Relaxed crystal structures

Be3Bi2P4 (P-3m1), relaxed in r2SCAN+rVV10:
{"group": "P-3m1", "cell": {"a": 3.667, "c": 13.418}, "sites": [["Be", "1a", 0, 0, 0], ["Be", "2d", "1/3", "2/3", 0.44], ["Bi", "2c", 0, 0, 0.2233], ["P", "2d", "1/3", "2/3", 0.6072], ["P", "2d", "1/3", "2/3", 0.9175]]}

Be3Bi2P4 (C2/m), relaxed in r2SCAN+rVV10:
{"group": "C2/m", "cell": {"a": 53.585, "b": 3.756, "c": 7.166, "beta": 89.7}, "sites": [["P", "4i", 0.0137, 0, 0.1214], ["P", "4i", 0.0125, 0, 0.6276], ["Be", "4i", 0.5348, 0, 0.1207], ["Be", "4i", 0.5326, 0, 0.627], ["P", "4i", 0.5546, 0, 0.3798], ["P", "4i", 0.5558, 0, 0.8655], ["Bi", "4i", 0.088, 0, 0.3982], ["Bi", "4i", 0.0892, 0, 0.8372], ["Bi", "4i", 0.6481, 0, 0.1613], ["Bi", "4i", 0.6492, 0, 0.6025], ["P", "4i", 0.1814, 0, 0.1346], ["P", "4i", 0.1824, 0, 0.6211], ["Be", "4i", 0.204, 0, 0.3743], ["Be", "4i", 0.2017, 0, 0.8793], ["P", "4i", 0.727, 0, 0.3738], ["P", "4i", 0.7259, 0, 0.878], ["Be", "4i", 0.7492, 0, 0.1231], ["Be", "4i", 0.7481, 0, 0.6269]]}

Be3Bi2P4 (P-1), relaxed in r2SCAN+rVV10:
{"group": "P-1", "cell": {"a": 4.991, "b": 5.069, "c": 56.356, "alpha": 91.28, "beta": 91.26, "gamma": 90.21}, "sites": [["P", "2i", 0.1281, 0.1281, 0.0123], ["P", "2i", 0.6281, 0.6281, 0.0123], ["Be", "2i", 0.3832, 0.8832, 0.0325], ["Be", "2i", 0.8831, 0.3831, 0.0325], ["P", "2i", 0.6389, 0.1388, 0.0555], ["P", "2i", 0.1389, 0.6388, 0.0555], ["Be", "2i", 0.3947, 0.8948, 0.0795], ["Be", "2i", 0.8949, 0.3949, 0.0795], ["Be", "2i", 0.3943, 0.3944, 0.0772], ["Be", "2i", 0.8944, 0.8942, 0.0772], ["P", "2i", 0.1502, 0.1503, 0.1011], ["P", "2i", 0.6502, 0.6503, 0.1011], ["Be", "2i", 0.4063, 0.4058, 0.1244], ["Be", "2i", 0.9058, 0.9063, 0.1244], ["P", "2i", 0.6611, 0.1611, 0.1445], ["P", "2i", 0.1611, 0.6611, 0.1444], ["P", "2i", 0.4166, 0.9166, 0.1692], ["P", "2i", 0.9179, 0.418, 0.1692], ["Be", "2i", 0.1724, 0.1724, 0.1898], ["Be", "2i", 0.6724, 0.6724, 0.1898], ["P", "2i", 0.429, 0.426, 0.2104], ["P", "2i", 0.9262, 0.9292, 0.2104], ["P", "2i", 0.6838, 0.1838, 0.2355], ["P", "2i", 0.1836, 0.6836, 0.2347], ["Be", "2i", 0.4347, 0.9336, 0.2559], ["Be", "2i", 0.9432, 0.4443, 0.2559], ["P", "2i", 0.194, 0.194, 0.276], ["P", "2i", 0.694, 0.694, 0.2763], ["Bi", "2i", 0.4827, 0.4194, 0.3091], ["Bi", "2i", 0.9218, 0.9851, 0.3091], ["Bi", "2i", 0.9667, 0.5251, 0.3655], ["Bi", "2i", 0.466, 0.9077, 0.3655], ["Bi", "2i", 0.9794, 0.4193, 0.4179], ["Bi", "2i", 0.4793, 0.0396, 0.4179], ["Bi", "2i", 0.4919, 0.5526, 0.4738], ["Bi", "2i", 0.9947, 0.9338, 0.4738]]}

Be3Bi2P4 (P21212), relaxed in r2SCAN+rVV10:
{"group": "P2_12_12", "cell": {"a": 4.838, "b": 4.859, "c": 15.378}, "sites": [["Be", "2b", 0, 0.5, -0.0001], ["Be", "2b", 0, 0.5, 0.161], ["Be", "2b", 0, 0.5, 0.841], ["P", "4c", 0.1589, 0.1601, 0.0783], ["P", "4c", 0.6598, 0.3377, 0.2305], ["Bi", "4c", 0.7486, 0.2052, 0.3939]]}

Be3Bi2P4 (P2), relaxed in r2SCAN+rVV10:
{"group": "P2", "cell": {"a": 4.832, "b": 61.123, "c": 4.966, "beta": 90.08}, "sites": [["P", "2e", 0.1599, 0, 0.8358], ["Be", "1c", 0.5, 0.0177, 0], ["Be", "1b", 0, 0.0182, 0.5], ["P", "2e", 0.2615, 0.0404, 0.2582], ["Be", "1c", 0.5, 0.0627, 0], ["Be", "1b", 0, 0.0623, 0.5], ["Be", "1a", 0, 0.0599, 0], ["Be", "1d", 0.5, 0.0621, 0.5], ["P", "2e", 0.7547, 0.0833, 0.2478], ["Be", "1a", 0, 0.1047, 0], ["Be", "1d", 0.5, 0.1046, 0.5], ["P", "2e", 0.2507, 0.126, 0.2439], ["Be", "1a", 0, 0.1494, 0], ["Be", "1d", 0.5, 0.1475, 0.5], ["Be", "1c", 0.5, 0.1473, 0], ["Be", "1b", 0, 0.1456, 0.5], ["P", "2e", 0.7489, 0.1689, 0.2656], ["Be", "1c", 0.5, 0.1892, 0], ["Be", "1b", 0, 0.1928, 0.5], ["P", "2e", 0.1712, 0.2093, 0.157], ["P", "2e", 0.665, 0.2424, 0.8435], ["Be", "1a", 0, 0.2612, 0], ["Be", "1d", 0.5, 0.2608, 0.5], ["P", "2e", 0.1565, 0.2796, 0.6678], ["P", "2e", 0.1566, 0.3127, 0.8327], ["Be", "1c", 0.5, 0.3317, 0], ["Be", "1b", 0, 0.3312, 0.5], ["P", "2e", 0.6657, 0.35, 0.6572], ["P", "2e", 0.1651, 0.3831, 0.3427], ["Be", "1a", 0, 0.4016, 0], ["Be", "1d", 0.5, 0.402, 0.5], ["P", "2e", 0.6566, 0.4204, 0.1678], ["P", "2e", 0.6567, 0.4535, 0.3328], ["Be", "1c", 0.5, 0.4719, 0], ["Be", "1b", 0, 0.4725, 0.5], ["P", "2e", 0.1652, 0.4907, 0.1569], ["P", "2e", 0.6672, 0.5238, 0.845], ["Be", "1a", 0, 0.5436, 0], ["Be", "1d", 0.5, 0.5408, 0.5], ["P", "2e", 0.162, 0.5602, 0.6587], ["Bi", "2e", 0.2506, 0.6013, 0.7969], ["Bi", "2e", 0.2515, 0.6542, 0.3013], ["Bi", "2e", 0.2498, 0.7028, 0.1994], ["Bi", "2e", 0.2503, 0.7557, 0.6992], ["Bi", "2e", 0.2498, 0.8043, 0.8007], ["Bi", "2e", 0.2493, 0.8572, 0.3008], ["Bi", "2e", 0.251, 0.9058, 0.1992], ["Bi", "2e", 0.2483, 0.9587, 0.7024]]}

BeP2 (I-42d), relaxed in r2SCAN+rVV10:
{"group": "I-42d", "cell": {"a": 4.895, "c": 17.213}, "sites": [["Be", "4a", 0, 0, 0], ["Be", "4b", 0, 0, 0.5], ["P", "16e", 0.157, 0.1665, 0.1839]]}

BeP2 (Pna21), relaxed in r2SCAN+rVV10:
{"group": "Pna2_1", "cell": {"a": 8.541, "b": 4.798, "c": 4.775}, "sites": [["Be", "4a", 0.1445, 0.0931, 0.245], ["P", "4a", 0.145, 0.4197, 0.5705], ["P", "4a", 0.9987, 0.2407, 0.9089]]}

Be3P2 (I-42d), relaxed in r2SCAN+rVV10:
{"group": "I-42d", "cell": {"a": 5.099, "c": 10.06}, "sites": [["Be", "4a", 0, 0, 0], ["Be", "8c", 0, 0, 0.2499], ["P", "8d", 0.2472, 0.25, 0.125]]}

Be3Bi2P4 (P1), relaxed in r2SCAN+rVV10:
{"group": "P1", "cell": {"a": 4.813, "b": 4.869, "c": 61.147, "alpha": 90.44, "beta": 90.12, "gamma": 90.19}, "sites": [["P", "1a", 0.34, 0.66, 0], ["P", "1a", 0.6624, 0.331, 0], ["Be", "1a", 0.5018, -0.0028, 0.0184], ["Be", "1a", 0.0017, 0.4972, 0.0179], ["P", "1a", 0.2396, 0.2391, 0.0407], ["P", "1a", 0.765, 0.7596, 0.0407], ["Be", "1a", 0.5029, 0.0016, 0.0627], ["Be", "1a", 0.003, 0.5014, 0.0629], ["Be", "1a", 0.003, 0.0016, 0.0631], ["Be", "1a", 0.5028, 0.5011, 0.06], ["P", "1a", 0.7454, 0.2606, 0.0839], ["P", "1a", 0.2617, 0.7464, 0.0838], ["Be", "1a", 0.0036, 0.005, 0.1043], ["Be", "1a", 0.5044, 0.506, 0.1063], ["P", "1a", 0.2465, 0.2496, 0.1268], ["P", "1a", 0.7628, 0.7658, 0.1269], ["Be", "1a", 0.0059, 0.0108, 0.1509], ["Be", "1a", 0.5045, 0.5091, 0.1477], ["Be", "1a", 0.5051, 0.011, 0.1476], ["Be", "1a", 0.0064, 0.5095, 0.1475], ["P", "1a", 0.7449, 0.2747, 0.1699], ["P", "1a", 0.2684, 0.7507, 0.1699], ["Be", "1a", 0.505, 0.0186, 0.1921], ["Be", "1a", 0.0105, 0.5124, 0.1922], ["P", "1a", 0.1847, 0.1938, 0.2114], ["P", "1a", 0.857, 0.8648, 0.2104], ["Be", "1a", 0.3422, 0.3724, 0.2407], ["P", "1a", 0.6821, 0.7124, 0.2412], ["P", "1a", 0.5151, 0.0599, 0.2612], ["P", "1a", 0.0311, 0.5607, 0.2612], ["Be", "1a", 0.1791, 0.8976, 0.2812], ["P", "1a", 0.8542, 0.2239, 0.2813], ["Be", "1a", 0.6775, 0.4004, 0.3106], ["P", "1a", 0.3534, 0.7254, 0.3104], ["P", "1a", 0.5309, 0.0662, 0.3306], ["P", "1a", 0.0139, 0.5658, 0.3304], ["Be", "1a", 0.8666, 0.9036, 0.3505], ["P", "1a", 0.1917, 0.2294, 0.3506], ["Be", "1a", 0.3678, 0.4069, 0.3799], ["P", "1a", 0.6925, 0.7321, 0.3798], ["P", "1a", 0.5164, 0.0727, 0.3999], ["P", "1a", 0.033, 0.5728, 0.3998], ["Be", "1a", 0.1815, 0.9107, 0.4199], ["P", "1a", 0.8567, 0.2361, 0.42], ["Be", "1a", 0.6821, 0.4138, 0.4492], ["P", "1a", 0.3575, 0.7387, 0.4491], ["P", "1a", 0.5348, 0.0796, 0.4693], ["P", "1a", 0.0185, 0.5789, 0.4692], ["Be", "1a", 0.8704, 0.9169, 0.4892], ["P", "1a", 0.1959, 0.2423, 0.4893], ["Be", "1a", 0.3728, 0.4186, 0.5186], ["P", "1a", 0.6963, 0.7442, 0.5184], ["P", "1a", 0.5202, 0.0831, 0.5387], ["P", "1a", 0.0387, 0.5886, 0.5384], ["Be", "1a", 0.1878, 0.9222, 0.5583], ["P", "1a", 0.8717, 0.2421, 0.5577], ["Bi", "1a", 0.2603, 0.7881, 0.5982], ["Bi", "1a", 0.7495, 0.391, 0.5995], ["Bi", "1a", 0.2431, 0.1501, 0.6523], ["Bi", "1a", 0.7401, 0.745, 0.6524], ["Bi", "1a", 0.2431, 0.2424, 0.7014], ["Bi", "1a", 0.7451, 0.6496, 0.7011], ["Bi", "1a", 0.2457, 0.7783, 0.7543], ["Bi", "1a", 0.7476, 0.1855, 0.7549], ["Bi", "1a", 0.2489, 0.6894, 0.8031], ["Bi", "1a", 0.747, 0.2822, 0.8036], ["Bi", "1a", 0.2493, 0.1872, 0.8566], ["Bi", "1a", 0.7468, 0.7798, 0.8567], ["Bi", "1a", 0.2479, 0.2847, 0.9053], ["Bi", "1a", 0.7508, 0.6917, 0.9053], ["Bi", "1a", 0.2512, 0.7852, 0.9587], ["Bi", "1a", 0.7489, 0.1975, 0.9586]]}

Be3Bi2P4 (P1), relaxed in r2SCAN+rVV10:
{"group": "P1", "cell": {"a": 4.802, "b": 4.862, "c": 62.057, "alpha": 89.69, "beta": 90.11, "gamma": 90.28}, "sites": [["P", "1a", 0.34, 0.66, 0], ["P", "1a", 0.6604, 0.3327, -0.0002], ["Be", "1a", 0.5019, 0.9944, 0.018], ["Be", "1a", 0.0013, 0.4939, 0.0175], ["P", "1a", 0.2393, 0.2313, 0.0401], ["P", "1a", 0.7652, 0.7531, 0.0401], ["Be", "1a", 0.5026, -0.0094, 0.0617], ["Be", "1a", 0.0031, 0.4908, 0.0619], ["Be", "1a", 0.0032, -0.0096, 0.0623], ["Be", "1a", 0.5026, 0.4908, 0.0591], ["P", "1a", 0.7453, 0.2465, 0.0827], ["P", "1a", 0.2618, 0.7318, 0.0827], ["Be", "1a", 0.0035, -0.0127, 0.1028], ["Be", "1a", 0.5045, 0.4878, 0.1048], ["P", "1a", 0.2462, 0.228, 0.125], ["P", "1a", 0.7628, 0.7446, 0.1252], ["Be", "1a", 0.0057, -0.0146, 0.1489], ["Be", "1a", 0.5043, 0.4842, 0.1456], ["Be", "1a", 0.5049, -0.0138, 0.1456], ["Be", "1a", 0.0062, 0.4848, 0.1455], ["P", "1a", 0.7447, 0.2462, 0.1676], ["P", "1a", 0.2681, 0.7222, 0.1676], ["Be", "1a", 0.5048, -0.0136, 0.1895], ["Be", "1a", 0.0102, 0.4803, 0.1896], ["P", "1a", 0.1846, 0.159, 0.2085], ["P", "1a", 0.8565, 0.8296, 0.2075], ["Be", "1a", 0.3419, 0.3324, 0.2375], ["P", "1a", 0.6816, 0.6722, 0.2379], ["P", "1a", 0.5143, 0.0164, 0.2576], ["P", "1a", 0.0308, 0.5173, 0.2577], ["Be", "1a", 0.1784, 0.8509, 0.2774], ["P", "1a", 0.8535, 0.1772, 0.2775], ["Be", "1a", 0.6767, 0.3489, 0.3063], ["P", "1a", 0.3526, 0.674, 0.3062], ["P", "1a", 0.5305, 0.0115, 0.3261], ["P", "1a", 0.0129, 0.5109, 0.326], ["Be", "1a", 0.8657, 0.8453, 0.3458], ["P", "1a", 0.1911, 0.1715, 0.3458], ["Be", "1a", 0.3669, 0.3439, 0.3747], ["P", "1a", 0.6918, 0.6693, 0.3746], ["P", "1a", 0.5153, 0.0065, 0.3945], ["P", "1a", 0.0324, 0.5068, 0.3943], ["Be", "1a", 0.1804, 0.8413, 0.4142], ["P", "1a", 0.8556, 0.1669, 0.4143], ["Be", "1a", 0.6808, 0.3398, 0.4431], ["P", "1a", 0.3564, 0.6648, 0.443], ["P", "1a", 0.5338, 0.0023, 0.4629], ["P", "1a", 0.017, 0.5015, 0.4628], ["Be", "1a", 0.8691, 0.8362, 0.4825], ["P", "1a", 0.1947, 0.1619, 0.4827], ["Be", "1a", 0.3722, 0.3332, 0.5116], ["P", "1a", 0.6957, 0.6585, 0.5113], ["P", "1a", 0.5197, -0.006, 0.5314], ["P", "1a", 0.0388, 0.5005, 0.5311], ["Be", "1a", 0.1845, 0.8327, 0.5507], ["P", "1a", 0.8704, 0.151, 0.55], ["Bi", "1a", 0.2496, 0.6943, 0.5907], ["Bi", "1a", 0.737, 0.2929, 0.5919], ["Bi", "1a", 0.7268, 0.262, 0.6457], ["Bi", "1a", 0.2202, 0.8592, 0.6458], ["Bi", "1a", 0.2238, 0.7766, 0.696], ["Bi", "1a", 0.7181, 0.3722, 0.6955], ["Bi", "1a", 0.7225, 0.2885, 0.7486], ["Bi", "1a", 0.217, 0.8857, 0.7493], ["Bi", "1a", 0.2228, 0.7869, 0.7997], ["Bi", "1a", 0.7171, 0.3859, 0.7988], ["Bi", "1a", 0.7218, 0.282, 0.8526], ["Bi", "1a", 0.216, 0.8752, 0.8532], ["Bi", "1a", 0.2233, 0.7745, 0.9028], ["Bi", "1a", 0.7171, 0.375, 0.9021], ["Bi", "1a", 0.2442, 0.7931, 0.9588], ["Bi", "1a", 0.7448, 0.2103, 0.9586]]}

Be3Bi2P4 (Pna21), relaxed in r2SCAN+rVV10:
{"group": "Pna2_1", "cell": {"a": 9.007, "b": 5.174, "c": 15.358}, "sites": [["Be", "4a", 0.1223, 0.0527, 0.075], ["Be", "4a", 0.1709, 0.0575, 0.445], ["Be", "4a", 0.1299, 0.1814, 0.7609], ["Bi", "4a", 0.1842, 0.4128, 0.182], ["P", "4a", 0.1572, 0.4017, 0.5321], ["P", "4a", 0.133, 0.4176, 0.8801], ["Bi", "4a", 1.0122, 0.1844, 0.3226], ["P", "4a", 1.013, 0.2444, 0.6397], ["P", "4a", 0.9754, 0.2601, 0.9821]]}

BeBiP (Pbcm), relaxed in r2SCAN+rVV10:
{"group": "Pbcm", "cell": {"a": 10.7, "b": 5.37, "c": 4.809}, "sites": [["Be", "4c", 0.007, 0.25, 0], ["Bi", "4d", 0.3511, 0.5616, 0.25], ["P", "4d", 0.1115, 0.5105, 0.25]]}

Be3Bi2P4 (P21/m), relaxed in r2SCAN+rVV10:
{"group": "P2_1/m", "cell": {"a": 3.494, "b": 3.586, "c": 109.66, "beta": 90.76}, "sites": [["Be", "2e", 0.007, 0.25, 0.0168], ["Be", "2e", 0.017, 0.25, 0.0407], ["Be", "2e", 0.0547, 0.25, 0.1311], ["Be", "2e", 0.065, 0.25, 0.1556], ["Be", "2e", 0.1031, 0.25, 0.2464], ["Be", "2e", 0.4254, 0.25, 0.8213], ["Be", "2e", 0.4356, 0.25, 0.8458], ["Be", "2e", 0.4733, 0.25, 0.9363], ["Be", "2e", 0.4833, 0.25, 0.9602], ["Be", "2e", 0.5407, 0.25, 0.0975], ["Be", "2e", 0.6174, 0.25, 0.2803], ["Be", "2e", 0.9113, 0.25, 0.7877], ["Bi", "2e", 0.0277, 0.25, 0.4369], ["Bi", "2e", 0.0545, 0.25, 0.4873], ["Bi", "2e", 0.0634, 0.25, 0.538], ["Bi", "2e", 0.1354, 0.25, 0.5886], ["Bi", "2e", 0.3952, 0.25, 0.639], ["Bi", "2e", 0.6309, 0.25, 0.3375], ["Bi", "2e", 0.8719, 0.25, 0.6922], ["Bi", "2e", 0.9402, 0.25, 0.3867], ["P", "2e", 0.0363, 0.25, 0.0868], ["P", "2e", 0.0843, 0.25, 0.2018], ["P", "2e", 0.1219, 0.25, 0.291], ["P", "2e", 0.3871, 0.25, 0.7303], ["P", "2e", 0.4068, 0.25, 0.777], ["P", "2e", 0.4549, 0.25, 0.892], ["P", "2e", 0.5026, 0.25, 0.0062], ["P", "2e", 0.5217, 0.25, 0.052], ["P", "2e", 0.5598, 0.25, 0.1431], ["P", "2e", 0.5789, 0.25, 0.189], ["P", "2e", 0.5985, 0.25, 0.2356], ["P", "2e", 0.8925, 0.25, 0.7431], ["P", "2e", 0.9304, 0.25, 0.8334], ["P", "2e", 0.9495, 0.25, 0.8792], ["P", "2e", 0.9689, 0.25, 0.9257], ["P", "2e", 0.9881, 0.25, 0.9715]]}

Be3Bi2P4 (P1), relaxed in r2SCAN+rVV10:
{"group": "P1", "cell": {"a": 4.765, "b": 4.819, "c": 62.746, "alpha": 89.38, "beta": 90.23, "gamma": 90.24}, "sites": [["P", "1a", 0.338, 0.662, 0], ["P", "1a", 0.6568, 0.3372, -0.0002], ["Be", "1a", 0.499, -0.003, 0.0178], ["Be", "1a", -0.0014, 0.4963, 0.0176], ["P", "1a", 0.1607, 0.1549, 0.0379], ["P", "1a", 0.8389, 0.8326, 0.0379], ["Be", "1a", 0.501, -0.0088, 0.0574], ["Be", "1a", 0.0007, 0.491, 0.0572], ["P", "1a", 0.3415, 0.6484, 0.077], ["P", "1a", 0.6621, 0.3285, 0.077], ["Be", "1a", 0.5028, -0.0143, 0.0965], ["Be", "1a", 0.0029, 0.4857, 0.0967], ["P", "1a", 0.1648, 0.1434, 0.1162], ["P", "1a", 0.843, 0.8224, 0.1162], ["Be", "1a", 0.505, -0.0198, 0.1359], ["Be", "1a", 0.005, 0.4802, 0.1357], ["P", "1a", 0.3457, 0.6373, 0.1555], ["P", "1a", 0.6663, 0.3176, 0.1555], ["Be", "1a", 0.5071, -0.0253, 0.175], ["Be", "1a", 0.0071, 0.4747, 0.1753], ["P", "1a", 0.169, 0.1324, 0.1948], ["P", "1a", 0.8472, 0.8115, 0.1948], ["Be", "1a", 0.5092, -0.0308, 0.2145], ["Be", "1a", 0.0092, 0.4692, 0.2143], ["P", "1a", 0.3499, 0.6264, 0.2341], ["P", "1a", 0.6705, 0.3066, 0.2341], ["Be", "1a", 0.5112, -0.0362, 0.2536], ["Be", "1a", 0.0113, 0.4637, 0.2538], ["P", "1a", 0.1733, 0.1216, 0.2734], ["P", "1a", 0.8514, 0.8006, 0.2733], ["Be", "1a", 0.5134, -0.0425, 0.2931], ["Be", "1a", 0.0128, 0.4584, 0.2929], ["P", "1a", 0.3538, 0.6153, 0.3125], ["P", "1a", 0.6748, 0.2951, 0.3125], ["Be", "1a", 0.5125, -0.0468, 0.3324], ["Be", "1a", 0.0159, 0.4488, 0.3326], ["P", "1a", 0.1913, 0.1244, 0.351], ["P", "1a", 0.866, 0.7983, 0.3501], ["Be", "1a", 0.3511, 0.2975, 0.3795], ["P", "1a", 0.6887, 0.6349, 0.3799], ["P", "1a", 0.5206, -0.0223, 0.3996], ["P", "1a", 0.0388, 0.4784, 0.3997], ["Be", "1a", 0.1864, 0.8107, 0.4193], ["P", "1a", 0.8607, 0.1376, 0.4194], ["Be", "1a", 0.6859, 0.3065, 0.448], ["P", "1a", 0.3607, 0.6326, 0.4479], ["P", "1a", 0.5409, -0.0321, 0.4677], ["P", "1a", 0.0215, 0.4675, 0.4676], ["Be", "1a", 0.8757, 0.8006, 0.4873], ["P", "1a", 0.2019, 0.1271, 0.4873], ["Be", "1a", 0.3793, 0.2955, 0.516], ["P", "1a", 0.7038, 0.6216, 0.5158], ["P", "1a", 0.5262, -0.0447, 0.5358], ["P", "1a", 0.0476, 0.4614, 0.5355], ["Be", "1a", 0.1937, 0.7915, 0.555], ["P", "1a", 0.8773, 0.1115, 0.5543], ["Bi", "1a", 0.2611, 0.6546, 0.5947], ["Bi", "1a", 0.747, 0.2473, 0.5959], ["Bi", "1a", 0.7386, 0.2189, 0.6493], ["Bi", "1a", 0.2325, 0.811, 0.6495], ["Bi", "1a", 0.2375, 0.7331, 0.6991], ["Bi", "1a", 0.7321, 0.3228, 0.6987], ["Bi", "1a", 0.7379, 0.2433, 0.7512], ["Bi", "1a", 0.2326, 0.8353, 0.752], ["Bi", "1a", 0.2401, 0.742, 0.802], ["Bi", "1a", 0.7341, 0.3353, 0.8012], ["Bi", "1a", 0.7408, 0.2411, 0.8541], ["Bi", "1a", 0.2351, 0.8295, 0.8549], ["Bi", "1a", 0.2456, 0.732, 0.9042], ["Bi", "1a", 0.7387, 0.3278, 0.9034], ["Bi", "1a", 0.2384, 0.7939, 0.9594], ["Bi", "1a", 0.7455, 0.2153, 0.9592]]}

Be3Bi2P4 (C2/c), relaxed in r2SCAN+rVV10:
{"group": "C2/c", "cell": {"a": 5.102, "b": 55.585, "c": 5.055, "beta": 93.48}, "sites": [["Be", "4e", 0, 0.0015, 0.25], ["Be", "4e", 0, 0.4984, 0.25], ["Be", "4e", 0, 0.5469, 0.25], ["Be", "4e", 0, 0.9531, 0.25], ["Be", "8f", 0.2459, 0.1125, 0.0036], ["Bi", "8f", 0.1894, 0.2236, 0.0164], ["Bi", "8f", 0.2243, 0.3337, 0.4754], ["P", "4e", 0, 0.0919, 0.25], ["P", "4e", 0, 0.4076, 0.25], ["P", "4e", 0, 0.6336, 0.25], ["P", "4e", 0, 0.8663, 0.25], ["P", "8f", 0.2489, 0.4334, 0.4989], ["P", "8f", 0.2498, 0.0229, 0.0005]]}
